Relaxed structures: YAs on GaAs(110)

The contact is strained to fit the semiconductor's face, in one or more orientations, and the learned potential PET-MAD chose the terminations. DFT then relaxed each cell, with the semiconductor's middle held.

A periodic cell with two interfaces (As44Ga30Y14), relaxed in r2SCAN:
88
Lattice="4.0097 5.6706 0 -4.0097 5.6706 0 3.9943 -0.0022 45.0355" pbc="T T T"
Ga -2.005 2.835 0
Ga 2.005 2.835 0
As 0 4.253 0
As 0 9.924 0
Ga 0 5.671 2.005
Ga 4.01 5.671 2.005
As -2.005 7.088 2.005
As 2.005 7.088 2.005
Ga 2.005 2.835 4.01
As 0 4.253 4.01
Ga 2.005 8.506 4.01
As 0 9.924 4.01
Ga 0 5.671 6.015
Ga 4.01 5.671 6.015
As -2.005 7.088 6.015
As 2.005 7.088 6.015
Ga 2.003 2.83 8.019
As -0.002 4.255 8.015
Ga 2.003 8.501 8.019
As -0.002 9.925 8.015
Ga -0.004 5.676 10.011
Ga 4.006 5.675 10.011
As -2.008 7.093 10.024
As 2.001 7.093 10.024
Ga 2 2.809 12.046
As -0.005 4.222 11.984
As 4.004 4.222 11.984
Ga 2 8.479 12.046
Ga -0.006 5.612 13.962
Ga 4.003 5.612 13.962
As 1.998 1.477 14.075
As 1.999 7.148 14.075
As -0.01 4.776 16.262
As 3.999 4.776 16.262
Y -0.009 7.656 16.302
Y 4 7.656 16.302
As 1.996 1.992 18.345
Y 1.996 4.832 18.322
As 1.996 7.663 18.345
Y 1.996 10.503 18.322
As -0.01 4.826 20.421
As 4 4.826 20.421
Y -0.01 7.662 20.438
Y 4 7.662 20.438
As 1.995 1.992 22.517
Y 1.995 4.828 22.517
As 1.995 7.662 22.517
Y 1.995 10.498 22.517
As -0.01 4.826 24.613
As 3.999 4.826 24.613
Y -0.01 7.662 24.596
Y 4 7.662 24.596
As 1.995 1.992 26.689
Y 1.995 4.832 26.711
As 1.995 7.663 26.689
Y 1.995 10.503 26.711
Y -0.011 7.656 28.732
Y 3.999 7.656 28.732
As -0.011 4.776 28.772
As 3.999 4.776 28.772
As 1.995 1.478 30.959
As 1.995 7.148 30.96
Ga -0.01 5.612 31.072
Ga 4 5.612 31.072
Ga 1.994 2.809 32.989
Ga 1.994 8.48 32.989
As -0.011 4.223 33.051
As 3.999 4.223 33.051
Ga -0.012 5.675 35.024
Ga 3.998 5.675 35.024
As 1.993 7.093 35.011
As 6.002 7.093 35.011
Ga 1.991 2.829 37.017
As 3.996 4.253 37.02
Ga 1.991 8.499 37.017
As 3.996 9.924 37.02
Ga -0.015 5.668 39.021
Ga 3.994 5.668 39.021
As 1.989 7.086 39.021
As 5.999 7.086 39.021
Ga 1.989 2.833 41.026
As 3.994 4.251 41.026
Ga 1.989 8.504 41.026
As 3.994 9.921 41.026
Ga -0.015 5.668 43.031
Ga 3.994 5.668 43.031
As 1.989 7.086 43.031
As 5.999 7.086 43.031
